Relaxed structures from a DFT study of interstitial H near the interface of amorphous HfO2 on amorphous In2O3

They can include metastable forms and reference structures, such as a clean host or a free molecule. Learned potentials proposed many of the starting structures, and made any amorphous part.

A periodic cell (HHf40In52O158, charge -1), relaxed in r2SCAN:
251
Lattice="11 0 0 0 11 0 0 0 26.2338" pbc="T T T"
O 7.895 3.877 0.15
O 10.89 9.568 0.058
Hf 5.722 5.095 0.172
O 9.543 7.169 0.248
Hf 7.69 8.149 0.191
O 5.893 9.413 0.248
O 0.146 4.602 0.401
In 9.631 0.212 0.522
O 1.361 0.891 0.521
In 1.97 5.727 0.511
O 4.073 6.337 0.639
O 7.597 1.019 0.675
O 2.824 3.611 1.012
O 2.908 9.578 1.183
In 5.732 0.277 1.422
In 4.476 8.175 1.426
In 0.799 2.928 1.462
O 8.677 9.444 1.613
O 3.827 1.185 1.72
O 9.955 1.889 1.821
O 6.73 7.365 1.846
In 10.718 8.324 1.903
In 7.95 2.835 2.061
O 5.672 4.517 2.071
O 1.484 7.184 2.089
In 2.174 0.089 2.495
O 6.129 1.96 2.703
In 4.233 3.02 2.722
O 1.024 4.693 2.935
O 0.276 10.123 3.111
O 8.251 4.622 3.225
O 5.667 10.072 3.24
O 1.389 1.902 3.31
In 7.52 9 3.297
O 4.337 7.376 3.43
In 6.455 5.915 3.459
In 10.184 5.33 3.659
O 9.88 7.44 3.673
In 2.405 6.377 3.769
In 10.33 1.333 3.876
O 8.31 1.862 4.051
O 3.519 4.463 4.182
O 2.751 10.495 4.53
In 6.397 0.843 4.562
O 7.084 7.514 4.628
O 4.364 1.95 4.676
O 10.432 3.354 4.745
In 1.578 3.556 4.693
In 4.314 8.975 4.844
O 7.955 10.288 4.919
In 0.869 9.56 5.096
O 2.285 7.979 5.263
In 8.315 3.558 5.39
O 6.413 4.958 5.423
O 1.261 5.549 5.57
O 10.758 0.427 5.695
O 9.267 5.478 5.706
In 8.936 7.504 5.667
In 4.819 3.661 5.824
In 3.255 0.823 6.144
O 6.753 2.331 6.171
O 5.175 10.648 6.165
O 1.878 2.522 6.469
O 10.402 8.833 6.474
In 9.03 10.514 6.645
O 4.638 7.879 6.66
In 2.639 6.681 6.989
In 10.762 4.917 7.063
In 6.047 6.304 7.118
O 4.197 5.154 7.243
O 7.605 7.874 7.244
O 9.675 3.061 7.426
In 0.347 1.555 7.529
O 4.26 2.296 7.481
O 1.915 10.838 7.567
In 6.061 1.32 7.829
In 5.777 9.279 7.884
O 1.593 4.987 8.147
O 7.456 10.732 8.084
O 10.162 0.05 8.39
O 10.108 6.451 8.357
In 2.986 3.561 8.537
O 7.298 5.123 8.586
O 1.723 7.651 8.578
In 0.369 9.197 8.582
O 4.738 10.904 8.968
In 8.278 7.124 9.125
O 5.942 7.592 9.134
In 8.71 3.461 9.313
O 1.533 2.109 9.364
In 2.684 0.276 9.554
O 6.648 2.364 9.562
In 0.743 6.023 9.747
O 9.565 8.834 9.72
O 10.479 4.307 9.951
In 8.666 10.786 9.995
O 4.049 4.131 10.204
In 6.036 4.473 10.159
O 1.366 9.935 10.402
O 9.33 1.787 10.618
In 5.614 0.796 10.789
O 6.68 9.979 10.845
In 0.367 2.847 11.095
O 7.914 7.28 11.216
In 5.67 7.973 11.172
O 3.638 1.038 11.289
O 7.837 4.259 11.272
O 3.555 7.419 11.27
O 1.664 4.748 11.525
O 0.446 7.146 11.463
O 5.729 5.865 11.745
In 9.675 8.268 11.834
In 1.976 8.601 11.871
In 3.647 5.41 11.961
O 9.005 10.294 12.074
In 8.28 2.586 12.398
O 6.691 1.228 12.472
O 1.046 1.688 12.781
O 10.211 3.699 12.849
In 7.667 5.825 12.77
In 3.11 2.181 12.937
In 0.226 5.524 12.976
O 4.41 3.718 13.139
O 5.808 8.674 13.183
In 7.117 10.284 13.171
O 0.19 9.039 13.301
O 9.486 6.793 13.439
O 3.111 9.107 13.542
In 10.245 10.855 13.628
O 9.248 1.627 14.017
O 7.189 3.542 14.141
O 3.979 6.123 14.178
O 1.507 4.098 14.271
O 3.672 1.04 14.572
Hf 0.137 2.701 14.568
O 6.705 6.056 14.606
O 8.783 9.415 14.648
Hf 4.507 8.141 14.724
Hf 5.372 4.368 14.813
O 0.784 6.532 14.764
In 2.232 10.498 14.775
O 6.88 0.397 15.124
O 0.496 0.605 15.154
Hf 10.442 8.031 15.166
Hf 2.421 5.567 15.535
Hf 7.919 2.271 15.601
O 9.664 3.672 15.644
O 1.175 8.932 15.706
O 6.184 8.49 15.817
O 3.57 3.909 15.935
O 3.84 9.815 16.067
Hf 4.914 0.675 16.186
O 5.879 2.662 16.237
O 9.195 6.574 16.272
O 3.329 7.26 16.335
Hf 7.117 6.885 16.477
Hf 8.058 10.126 16.491
O 9.125 0.88 16.572
O 0.898 2.521 16.586
O 5.661 5.407 16.727
O 10.012 9.389 16.893
Hf 9.368 4.778 17.281
Hf 0.079 0.863 17.407
O 1.735 5.131 17.383
Hf 2.245 8.608 17.359
O 8.006 3.278 17.467
O 6.239 10.78 17.472
O 3.636 1.226 17.605
Hf 2.559 3.2 17.663
O 7.816 8.43 17.745
O 1.464 10.487 17.892
Hf 6.216 4.042 18.02
O 0.643 7.548 18.094
O 7.63 5.661 18.258
O 4.386 3.477 18.58
O 10.593 4.515 18.773
Hf 9.918 8.687 18.831
O 8.47 10.437 18.805
O 1.483 1.759 18.945
O 10.064 1.63 19.039
O 3.153 9.13 19.146
Hf 6.561 9.716 19.116
O 5.81 7.879 19.291
Hf 2.912 0.226 19.356
Hf 1.185 5.899 19.355
O 2.117 3.976 19.645
O 3.112 6.354 19.584
O 8.982 7.309 19.912
O 4.948 10.753 19.888
Hf 0.227 3 20.142
O 6.095 4.534 20.095
Hf 7.105 6.462 20.24
O 10.464 9.986 20.269
Hf 8.925 0.649 20.429
Hf 3.999 7.783 20.463
O 7.185 1.824 20.552
Hf 4.081 3.702 20.57
O 0.432 7.511 20.601
O 3.642 1.733 20.773
O 7.165 10.246 21.061
O 0.259 4.995 21.166
O 8.441 5.17 21.235
O 1.9 10.796 21.173
O 9.568 2.536 21.342
Hf 5.601 0.803 21.536
O 5.448 6.819 21.472
Hf 0.818 9.163 21.733
Hf 7.421 3.534 21.788
Hf 9.85 6.595 21.836
O 1.137 2.588 21.967
O 7.786 7.58 22.041
O 2.743 8.138 21.993
O 5.367 2.832 22.128
O 3.194 4.688 22.056
O 9.229 0.19 22.392
O 9.977 8.595 22.638
O 4.23 10.903 22.675
Hf 2.409 1.072 22.803
Hf 8.029 9.586 22.892
Hf 1.263 4.506 22.989
O 6.389 4.869 23.032
O 0.637 6.556 23.162
Hf 10.125 1.863 23.321
Hf 6.37 6.83 23.38
O 6.704 0.388 23.534
O 8.099 2.834 23.49
O 6.186 8.865 23.649
O 0.695 0.677 23.681
Hf 4.418 4.311 23.746
O 1.152 9.093 23.81
O 9.25 6.342 23.928
O 4.468 6.434 23.862
Hf 2.596 7.319 23.929
O 3.03 2.748 23.951
O 10.698 3.744 23.982
O 2.374 5.274 24.508
Hf 4.961 10.275 24.493
O 3.01 0.243 24.735
Hf 10.471 7.933 24.669
O 8.624 9.107 24.83
O 3.571 8.806 24.933
O 9.257 1.307 25.048
Hf 7.167 1.893 25.048
O 5.745 3.413 25.157
In 9.482 4.859 25.435
H 4.15 4.737 25.538
O 6.798 6.563 25.455
O 5.285 0.959 25.638
O 1.325 7.497 25.622
Hf 1.847 9.897 25.683
In 3.273 1.939 25.977

A periodic cell (HHf40In52O158, charge -1), relaxed in r2SCAN:
251
Lattice="11 0 0 0 11 0 0 0 26.2338" pbc="T T T"
Hf 5.363 5.49 0.191
Hf 7.713 8.187 0.227
O 5.866 9.533 0.216
O 9.474 7.129 0.272
In 9.782 0.18 0.61
O 10.892 4.627 0.601
O 3.803 6.595 0.556
O 0.979 0.565 0.668
O 7.684 0.897 0.739
In 1.72 5.776 0.867
In 0.825 2.796 1.145
O 2.895 9.724 1.141
O 2.799 3.9 1.169
In 5.659 0.426 1.348
O 3.729 1.371 1.543
In 4.409 8.362 1.501
O 8.696 9.424 1.661
O 9.925 1.995 1.796
O 6.536 7.506 1.829
In 7.949 2.867 1.987
O 5.564 4.762 2.014
In 10.683 8.427 1.961
O 1.499 7.472 2.195
In 2.149 0.168 2.479
O 6.076 2.114 2.602
In 4.184 3.176 2.676
O 1.065 5.01 2.982
O 8.189 4.705 3.073
O 1.378 2.049 3.173
O 5.589 10.223 3.184
O 0.19 10.251 3.162
In 7.415 9.132 3.292
In 6.451 5.994 3.445
In 10.104 5.365 3.52
O 4.247 7.527 3.475
O 9.859 7.473 3.68
In 10.33 1.446 3.823
In 2.341 6.554 3.887
O 8.271 1.973 4.024
O 3.527 4.561 4.226
In 6.348 0.973 4.509
O 2.695 10.604 4.507
O 4.365 2.018 4.63
In 1.574 3.665 4.605
O 7.068 7.6 4.59
O 10.43 3.46 4.66
In 4.245 9.081 4.908
O 7.85 10.407 4.912
In 0.815 9.683 5.12
In 8.301 3.611 5.404
O 6.416 5.014 5.407
O 2.237 8.127 5.385
O 9.249 5.516 5.649
O 1.323 5.625 5.645
In 8.921 7.546 5.636
O 10.685 0.543 5.679
In 4.795 3.733 5.811
In 3.216 0.917 6.12
O 6.729 2.383 6.185
O 5.096 10.699 6.181
O 1.829 2.583 6.389
O 10.338 8.922 6.465
In 8.972 10.597 6.618
O 4.619 7.916 6.686
In 10.77 4.979 7.002
In 6.041 6.341 7.128
In 2.647 6.743 7.056
O 7.588 7.893 7.219
O 4.204 5.199 7.28
O 9.669 3.134 7.406
In 0.325 1.615 7.507
O 4.222 2.351 7.461
O 1.873 10.904 7.567
In 6.016 1.365 7.839
In 5.74 9.324 7.906
O 7.409 10.765 8.072
O 1.571 5.021 8.179
O 10.087 6.473 8.319
O 10.117 0.112 8.376
In 2.98 3.618 8.548
O 7.295 5.144 8.594
O 1.687 7.713 8.616
In 0.347 9.275 8.57
O 4.704 10.955 9.002
In 8.27 7.161 9.102
O 5.946 7.63 9.134
O 1.509 2.16 9.349
In 8.704 3.491 9.312
In 2.655 0.334 9.578
O 6.633 2.372 9.579
In 0.691 6.066 9.731
O 9.562 8.858 9.709
O 10.433 4.368 10.01
In 8.627 10.802 9.984
O 4.051 4.148 10.21
In 6.037 4.478 10.162
O 1.341 9.985 10.436
O 9.331 1.799 10.618
In 5.584 0.81 10.845
O 6.678 9.995 10.836
In 0.355 2.875 11.082
O 7.922 7.294 11.199
In 5.677 7.988 11.179
O 3.6 1.097 11.331
O 7.828 4.249 11.291
O 3.567 7.414 11.257
O 1.669 4.719 11.543
O 0.461 7.149 11.467
O 5.733 5.879 11.736
In 9.687 8.263 11.827
In 1.998 8.601 11.854
In 3.655 5.399 11.969
O 9.034 10.286 12.061
In 8.285 2.578 12.418
O 6.725 1.19 12.492
O 0.963 1.589 12.738
In 7.673 5.837 12.742
O 10.226 3.668 12.873
In 3.048 2.202 13.027
In 0.224 5.496 12.956
O 4.442 3.682 13.126
O 5.826 8.671 13.195
In 7.191 10.254 13.214
O 0.212 9.045 13.302
In 10.495 10.989 13.325
O 9.501 6.777 13.412
O 3.114 9.061 13.556
O 9.269 1.56 14.012
O 7.207 3.489 14.161
O 1.583 3.94 14.24
O 3.98 6.077 14.166
O 3.647 0.995 14.602
Hf 0.122 2.651 14.609
O 6.718 6.016 14.577
O 0.785 6.441 14.743
Hf 4.521 8.089 14.724
O 8.744 9.286 14.676
Hf 5.396 4.315 14.805
In 2.243 10.409 14.847
O 6.897 0.35 15.137
O 0.505 0.536 15.136
Hf 10.447 8.028 15.135
Hf 2.428 5.504 15.529
Hf 7.937 2.207 15.607
O 9.684 3.641 15.648
O 1.207 8.811 15.748
O 6.173 8.417 15.844
O 3.59 3.853 15.928
O 3.873 9.745 16.084
Hf 4.926 0.617 16.195
O 5.901 2.603 16.245
O 9.24 6.539 16.268
O 3.347 7.179 16.341
Hf 7.155 6.83 16.443
Hf 8.082 10.07 16.48
O 9.137 0.831 16.583
O 0.886 2.434 16.607
O 5.7 5.358 16.704
O 10.052 9.381 16.903
Hf 9.397 4.742 17.29
Hf 0.09 0.739 17.4
O 1.73 5.052 17.368
Hf 2.276 8.494 17.424
O 8.039 3.231 17.465
O 6.253 10.712 17.47
O 3.658 1.161 17.619
Hf 2.566 3.112 17.64
O 7.83 8.362 17.756
O 1.535 10.394 17.876
Hf 6.247 3.991 18.001
O 7.654 5.616 18.244
O 0.652 7.479 18.16
O 4.403 3.434 18.536
O 10.605 4.436 18.787
Hf 9.907 8.611 18.816
O 8.479 10.364 18.811
O 1.496 1.649 18.95
O 10.084 1.528 19.033
Hf 6.566 9.654 19.117
O 3.179 9.017 19.235
Hf 2.927 0.128 19.381
Hf 1.206 5.811 19.388
O 5.834 7.817 19.409
O 2.128 3.872 19.62
O 3.14 6.282 19.552
O 9.066 7.172 19.903
O 4.972 10.713 19.891
Hf 0.237 2.902 20.127
O 6.135 4.464 20.072
Hf 7.144 6.388 20.24
O 10.498 9.859 20.261
Hf 8.941 0.568 20.424
Hf 4.091 3.621 20.504
O 7.207 1.756 20.557
Hf 4.03 7.628 20.566
O 0.527 7.381 20.697
O 3.654 1.664 20.775
O 7.186 10.2 21.045
O 0.296 4.883 21.174
O 1.93 10.693 21.204
O 9.567 2.47 21.323
O 8.444 5.107 21.282
Hf 5.628 0.741 21.537
O 5.498 6.631 21.579
Hf 7.476 3.445 21.798
Hf 0.862 9.05 21.776
O 3.22 4.736 21.911
Hf 9.893 6.508 21.861
O 1.06 2.432 21.988
O 7.818 7.567 21.99
O 5.403 2.829 22.092
O 2.793 7.978 22.112
O 9.314 0.102 22.368
O 10.021 8.501 22.665
O 4.253 10.87 22.705
Hf 2.466 1.006 22.816
Hf 8.036 9.538 22.886
Hf 1.312 4.404 23.009
O 6.504 4.737 23.199
Hf 10.218 1.762 23.289
O 0.563 6.38 23.265
O 6.769 0.274 23.482
O 8.191 2.693 23.469
Hf 4.463 4.362 23.532
Hf 6.596 6.743 23.451
O 3.084 2.767 23.641
O 6.174 8.774 23.651
O 0.785 0.548 23.797
O 9.069 6.276 23.907
O 1.178 8.951 23.87
O 10.717 3.66 24.007
O 4.659 6.355 24.123
Hf 2.655 7.244 24.105
O 2.554 5.16 24.41
Hf 5.024 10.277 24.535
Hf 10.471 7.84 24.718
O 3.107 0.389 24.845
O 8.578 9.015 24.803
O 3.55 8.869 24.944
O 9.339 1.079 25.012
Hf 7.408 1.762 25.092
In 9.417 4.785 25.385
O 5.453 1.133 25.522
O 4.929 3.821 25.451
H 1.536 2.612 25.641
O 6.848 6.56 25.558
O 1.264 7.239 25.645
Hf 1.804 10.045 25.613
In 3.4 2.314 25.828
O 7.86 3.563 26.136
O 10.859 9.396 26.202

A periodic cell (HHf40In52O158, charge -1), relaxed in r2SCAN:
251
Lattice="11 0 0 0 11 0 0 0 26.2338" pbc="T T T"
O 10.887 9.471 0.027
Hf 5.437 5.573 0.21
Hf 7.688 8.2 0.22
O 5.838 9.542 0.238
O 9.453 7.246 0.423
O 1.06 0.791 0.545
In 9.764 0.176 0.584
O 3.775 6.535 0.56
O 7.675 0.899 0.702
O 2.544 3.721 0.824
In 1.706 5.774 0.761
O 10.628 4.568 0.961
O 2.863 9.751 1.116
In 0.729 2.795 1.325
In 5.674 0.401 1.357
In 4.332 8.339 1.471
O 3.739 1.382 1.575
O 6.382 7.312 1.64
O 8.636 9.446 1.691
O 9.879 1.881 1.851
In 7.925 2.848 1.966
O 5.464 4.691 2
In 10.673 8.422 1.969
O 1.5 7.444 2.153
In 2.12 0.175 2.455
O 6.08 2.074 2.601
In 4.177 3.132 2.704
O 1.253 4.958 2.909
In 10.148 5.25 3.026
O 8.108 4.696 3.083
O 0.206 10.222 3.151
O 5.574 10.199 3.191
O 1.363 2.012 3.251
In 7.436 9.229 3.336
In 6.309 6.025 3.404
O 4.269 7.493 3.457
O 9.96 7.27 3.625
In 10.286 1.443 3.895
In 2.318 6.558 3.87
O 8.25 1.99 4.022
O 3.534 4.523 4.221
In 6.349 1.002 4.537
O 10.389 3.57 4.473
O 7.154 7.595 4.467
O 2.726 10.594 4.468
O 4.378 2.013 4.628
In 1.536 3.7 4.644
In 4.268 9.08 4.885
O 7.876 10.469 4.933
In 0.871 9.695 5.14
In 8.248 3.738 5.234
O 6.345 5.087 5.341
O 2.282 8.116 5.373
In 8.99 7.431 5.534
O 10.691 0.507 5.693
O 1.325 5.628 5.662
In 4.793 3.744 5.822
O 9.098 5.457 5.97
In 3.228 0.92 6.093
O 5.146 10.723 6.144
O 6.72 2.484 6.158
O 1.82 2.56 6.37
O 10.373 8.845 6.399
O 4.687 7.921 6.643
In 9.006 10.492 6.644
In 2.695 6.714 7.049
In 10.778 4.979 7.072
In 6.107 6.343 7.112
O 7.666 7.912 7.157
O 4.255 5.202 7.311
In 0.356 1.567 7.537
O 4.231 2.339 7.45
O 9.797 3.074 7.453
O 1.916 10.872 7.496
In 6.056 1.374 7.778
In 5.803 9.321 7.864
O 7.448 10.779 8.073
O 1.622 4.993 8.187
O 10.179 0.013 8.374
O 10.204 6.534 8.407
In 3.006 3.577 8.579
O 7.34 5.144 8.596
O 1.785 7.682 8.627
In 0.34 9.139 8.576
O 4.748 10.934 8.93
In 8.316 7.149 9.079
O 6.011 7.624 9.096
In 8.752 3.47 9.293
O 1.559 2.101 9.362
In 2.69 0.253 9.514
O 6.667 2.371 9.528
O 9.559 8.846 9.735
In 0.792 6.016 9.788
O 10.486 4.332 10.01
In 8.683 10.793 9.996
In 6.068 4.467 10.141
O 4.088 4.078 10.243
O 1.371 9.926 10.382
O 9.352 1.781 10.606
In 5.632 0.801 10.751
O 6.684 9.974 10.826
In 0.387 2.832 11.099
In 5.699 7.959 11.146
O 7.938 7.268 11.195
O 3.587 7.396 11.246
O 3.654 0.976 11.275
O 7.85 4.233 11.28
O 1.695 4.737 11.542
O 0.477 7.144 11.489
O 5.75 5.856 11.725
In 9.693 8.249 11.841
In 2.014 8.594 11.841
In 3.68 5.386 11.977
O 9.008 10.271 12.084
O 6.702 1.214 12.448
In 8.302 2.563 12.402
In 7.688 5.818 12.741
O 1.08 1.674 12.779
In 3.149 2.113 12.929
O 10.232 3.662 12.864
In 0.246 5.492 12.985
O 4.431 3.668 13.141
O 5.825 8.637 13.173
In 7.108 10.267 13.15
O 0.217 9.014 13.327
O 9.509 6.76 13.434
O 3.128 9.04 13.545
In 10.225 10.794 13.672
O 9.266 1.586 14.018
O 7.204 3.463 14.163
O 3.999 6.074 14.175
O 1.52 4.058 14.29
O 3.687 0.969 14.574
Hf 0.166 2.65 14.564
O 6.726 5.993 14.582
Hf 4.534 8.086 14.721
O 8.798 9.348 14.657
Hf 5.401 4.298 14.809
O 0.812 6.482 14.777
In 2.244 10.419 14.784
O 6.896 0.331 15.121
O 0.52 0.543 15.159
Hf 10.477 7.98 15.172
Hf 2.448 5.51 15.546
Hf 7.945 2.2 15.613
O 9.689 3.608 15.655
O 1.211 8.863 15.75
O 6.224 8.428 15.806
O 3.59 3.841 15.932
O 3.869 9.746 16.074
Hf 4.924 0.611 16.195
O 5.901 2.591 16.252
O 9.223 6.51 16.27
O 3.372 7.197 16.348
Hf 7.15 6.811 16.45
Hf 8.061 10.042 16.494
O 9.148 0.791 16.567
O 0.913 2.448 16.594
O 5.692 5.341 16.711
O 10.02 9.298 16.897
Hf 9.397 4.714 17.285
Hf 0.106 0.78 17.407
O 1.765 5.063 17.391
Hf 2.298 8.533 17.4
O 8.038 3.207 17.479
O 6.254 10.711 17.476
O 3.644 1.147 17.614
Hf 2.574 3.12 17.649
O 7.8 8.345 17.774
O 1.492 10.401 17.922
Hf 6.241 3.97 18.007
O 0.685 7.478 18.121
O 7.646 5.594 18.238
O 4.405 3.405 18.556
O 10.621 4.442 18.777
Hf 9.948 8.604 18.83
O 8.49 10.359 18.802
O 10.078 1.557 19.027
O 1.497 1.672 18.954
Hf 6.572 9.664 19.131
O 3.184 9.029 19.227
Hf 2.921 0.14 19.393
Hf 1.215 5.825 19.377
O 5.818 7.834 19.398
O 2.132 3.885 19.641
O 3.157 6.257 19.596
O 9.087 7.143 19.862
O 4.971 10.73 19.894
Hf 0.241 2.924 20.135
O 6.117 4.467 20.073
Hf 7.138 6.4 20.2
O 10.488 9.886 20.274
Hf 8.946 0.578 20.419
Hf 4.088 3.648 20.524
O 7.209 1.786 20.562
O 0.52 7.426 20.64
Hf 4.039 7.641 20.559
O 3.646 1.686 20.792
O 7.194 10.24 21.047
O 0.279 4.899 21.181
O 1.928 10.715 21.217
O 9.585 2.476 21.331
O 8.409 5.124 21.264
Hf 5.636 0.758 21.534
O 5.498 6.625 21.564
Hf 7.458 3.466 21.808
Hf 9.872 6.532 21.831
Hf 0.852 9.063 21.773
O 7.796 7.637 21.893
O 1.077 2.458 22.001
O 3.199 4.712 21.969
O 5.384 2.826 22.125
O 2.803 8.018 22.095
O 9.328 0.112 22.364
O 10.019 8.497 22.665
O 4.263 10.895 22.709
Hf 2.474 1.036 22.819
Hf 8.075 9.536 22.885
Hf 1.306 4.442 23.028
O 6.476 4.732 23.197
O 0.588 6.436 23.197
Hf 10.238 1.768 23.282
Hf 6.663 6.739 23.404
O 6.787 0.3 23.486
O 8.233 2.747 23.476
Hf 4.454 4.398 23.593
O 6.208 8.781 23.657
O 0.804 0.546 23.792
O 3.002 2.807 23.782
O 8.938 6.285 23.765
O 1.172 8.966 23.85
O 10.815 3.593 24.119
O 4.691 6.377 24.144
Hf 2.681 7.291 24.072
O 2.52 5.237 24.445
Hf 5.056 10.282 24.519
O 3.126 0.402 24.843
Hf 10.488 7.732 24.754
O 8.597 8.991 24.807
O 3.578 8.903 24.917
O 9.337 1.076 24.991
Hf 7.42 1.775 25.065
H 10.842 5.913 25.261
In 9.415 4.797 25.361
O 5.462 1.149 25.528
O 4.95 3.875 25.498
O 6.942 6.552 25.483
Hf 1.794 10.036 25.566
O 1.385 7.432 25.68
In 3.513 2.25 25.829
O 7.876 3.57 26.129

A periodic cell (HHf40In52O158, net moment 1 μB), relaxed in r2SCAN:
251
Lattice="11 0 0 0 11 0 0 0 26.2338" pbc="T T T"
O 10.964 9.61 0.061
O 9.567 7.219 0.223
Hf 7.709 8.182 0.161
O 5.897 9.502 0.195
O 1.205 1.185 0.262
Hf 5.588 5.492 0.32
O 0.033 4.688 0.382
In 1.882 5.776 0.533
In 9.677 0.181 0.626
O 3.952 6.533 0.553
O 7.672 0.925 0.736
O 2.741 3.736 1.018
O 2.861 9.682 1.156
In 5.701 0.36 1.371
In 0.741 3.056 1.478
O 3.754 1.276 1.605
In 4.462 8.331 1.555
O 8.673 9.376 1.635
O 6.54 7.263 1.66
O 9.927 1.944 1.826
In 10.742 8.334 1.898
In 7.922 2.889 2.046
O 5.598 4.621 2.096
O 1.52 7.236 2.084
In 2.229 0.12 2.571
O 6.081 2.014 2.639
In 4.184 3.092 2.698
O 0.989 4.746 2.93
O 8.267 4.776 2.952
O 0.265 10.203 3.02
O 5.54 10.019 3.075
O 1.37 1.932 3.234
In 7.467 9.145 3.304
In 6.487 5.933 3.475
O 4.292 7.402 3.469
In 10.136 5.359 3.647
In 2.357 6.405 3.803
O 10.036 7.496 3.75
In 10.277 1.401 3.88
O 8.241 2.015 4.054
O 3.482 4.478 4.189
O 7.161 7.569 4.516
In 6.329 0.953 4.573
O 4.339 1.961 4.648
O 2.684 10.513 4.553
O 10.415 3.384 4.731
In 1.554 3.574 4.686
In 4.23 8.977 4.907
O 7.865 10.444 4.878
In 0.765 9.547 5.035
O 2.223 8.01 5.284
O 6.422 4.968 5.418
In 8.313 3.543 5.549
O 1.252 5.558 5.579
O 10.693 0.442 5.663
O 9.231 5.474 5.67
In 8.941 7.507 5.68
In 4.793 3.681 5.823
O 5.103 10.629 6.141
In 3.217 0.828 6.175
O 6.699 2.343 6.231
O 1.835 2.51 6.439
O 10.341 8.884 6.479
In 8.961 10.543 6.64
O 4.592 7.864 6.694
In 10.751 4.937 7.048
In 2.613 6.701 7.015
O 4.171 5.151 7.247
In 6.012 6.291 7.171
O 7.554 7.865 7.203
O 9.628 3.092 7.418
In 0.32 1.56 7.529
O 4.217 2.304 7.478
O 1.867 10.863 7.621
In 6.011 1.343 7.905
In 5.718 9.291 7.907
O 7.395 10.73 8.082
O 1.571 5.007 8.153
O 10.074 6.473 8.306
O 10.101 0.09 8.384
In 2.971 3.587 8.555
O 7.284 5.116 8.603
O 1.689 7.688 8.594
In 0.359 9.262 8.58
O 4.696 10.921 9.018
In 8.256 7.152 9.106
O 5.944 7.601 9.145
In 8.69 3.468 9.34
O 1.501 2.145 9.365
In 2.648 0.318 9.613
O 6.627 2.356 9.633
In 0.698 6.066 9.723
O 9.554 8.846 9.706
O 10.444 4.355 9.961
In 8.618 10.789 9.994
O 4.042 4.16 10.205
In 6.033 4.466 10.192
O 1.318 9.975 10.463
O 9.335 1.79 10.641
In 5.573 0.786 10.88
O 6.672 9.98 10.869
In 0.351 2.884 11.079
O 7.918 7.289 11.209
In 5.677 7.98 11.193
O 7.837 4.252 11.304
O 3.567 7.419 11.275
O 3.593 1.09 11.356
O 1.661 4.723 11.537
O 0.458 7.146 11.467
O 5.731 5.872 11.761
In 9.684 8.265 11.819
In 1.993 8.597 11.869
In 3.647 5.405 11.962
O 9.031 10.286 12.07
In 8.273 2.572 12.424
O 6.716 1.185 12.523
O 0.965 1.606 12.745
In 7.68 5.838 12.755
O 10.225 3.681 12.871
In 3.046 2.225 13.026
In 0.226 5.508 12.957
O 4.437 3.702 13.136
O 5.822 8.667 13.217
In 7.191 10.247 13.221
In 10.51 0.02 13.291
O 0.195 9.059 13.305
O 9.504 6.79 13.424
O 3.11 9.079 13.566
O 9.266 1.574 14.019
O 7.2 3.517 14.165
O 1.582 3.965 14.244
O 3.982 6.093 14.183
O 3.644 1.027 14.613
Hf 0.119 2.674 14.604
O 6.723 6.043 14.591
O 0.786 6.465 14.746
Hf 4.516 8.105 14.728
O 8.708 9.276 14.693
Hf 5.39 4.347 14.805
In 2.235 10.447 14.828
O 0.495 0.564 15.135
Hf 10.437 8.046 15.117
O 6.887 0.374 15.152
Hf 2.424 5.528 15.53
Hf 7.931 2.234 15.605
O 9.682 3.665 15.649
O 1.192 8.85 15.729
O 3.586 3.876 15.944
O 6.149 8.439 15.88
O 3.849 9.776 16.096
Hf 4.922 0.643 16.191
O 5.895 2.629 16.258
O 9.244 6.562 16.286
Hf 7.15 6.857 16.442
O 3.335 7.2 16.351
Hf 8.077 10.101 16.475
O 9.127 0.862 16.592
O 0.885 2.466 16.611
O 5.695 5.384 16.714
O 10.057 9.434 16.895
Hf 9.403 4.763 17.288
Hf 0.079 0.773 17.388
O 1.727 5.078 17.38
Hf 2.271 8.553 17.382
O 8.038 3.26 17.466
O 6.244 10.739 17.48
O 3.666 1.197 17.636
Hf 2.566 3.144 17.645
O 7.855 8.396 17.764
O 1.532 10.449 17.868
Hf 6.236 4.006 17.997
O 0.661 7.514 18.146
O 7.652 5.636 18.244
O 4.394 3.472 18.563
O 10.603 4.476 18.81
Hf 9.904 8.636 18.775
O 8.475 10.407 18.819
O 10.084 1.571 19.041
O 1.495 1.694 18.961
Hf 6.572 9.695 19.115
O 3.149 9.056 19.221
Hf 2.92 0.181 19.363
Hf 1.211 5.842 19.369
O 5.846 7.849 19.355
O 2.122 3.909 19.65
O 3.167 6.252 19.584
O 9.091 7.184 19.892
O 4.958 10.733 19.9
Hf 0.24 2.942 20.134
O 6.145 4.479 20.086
Hf 7.166 6.417 20.191
O 10.512 9.889 20.219
Hf 8.933 0.619 20.415
Hf 4.079 3.698 20.527
Hf 4.047 7.674 20.485
O 7.195 1.806 20.57
O 0.545 7.395 20.674
O 3.669 1.725 20.779
O 7.182 10.254 21.058
O 0.288 4.917 21.217
O 1.916 10.784 21.222
O 9.557 2.522 21.326
O 8.425 5.157 21.304
Hf 5.609 0.791 21.517
O 5.507 6.66 21.505
Hf 0.861 9.103 21.687
Hf 7.444 3.499 21.799
Hf 9.913 6.54 21.829
O 1.074 2.477 22.007
O 3.189 4.726 22.017
O 7.82 7.618 21.97
O 2.819 8.063 22.025
O 5.368 2.865 22.149
O 9.349 0.135 22.355
O 10.036 8.539 22.619
O 4.264 10.927 22.714
Hf 2.455 1.047 22.841
Hf 8.063 9.568 22.867
Hf 1.31 4.444 23.042
O 6.479 4.765 23.217
Hf 10.186 1.827 23.273
O 0.653 6.472 23.261
Hf 6.529 6.784 23.357
O 6.786 0.321 23.516
O 8.187 2.759 23.482
Hf 4.462 4.374 23.629
O 6.226 8.813 23.664
O 2.99 2.803 23.839
O 1.192 9.089 23.762
O 0.79 0.715 23.904
O 9.2 6.331 23.883
Hf 2.676 7.294 23.95
O 10.723 3.686 24.017
O 4.598 6.412 23.963
O 2.5 5.244 24.538
Hf 5.073 10.316 24.514
Hf 10.503 7.912 24.653
O 8.664 9.092 24.798
O 3.146 0.343 24.856
O 3.605 8.859 24.865
O 9.329 1.149 25.029
Hf 7.402 1.821 25.095
In 9.405 4.824 25.355
O 6.929 6.557 25.424
O 4.971 3.888 25.527
O 5.452 1.158 25.564
H 0.891 1.261 25.561
O 1.373 7.534 25.6
Hf 1.91 9.902 25.579
In 3.463 2.217 25.898
O 7.847 3.633 26.171
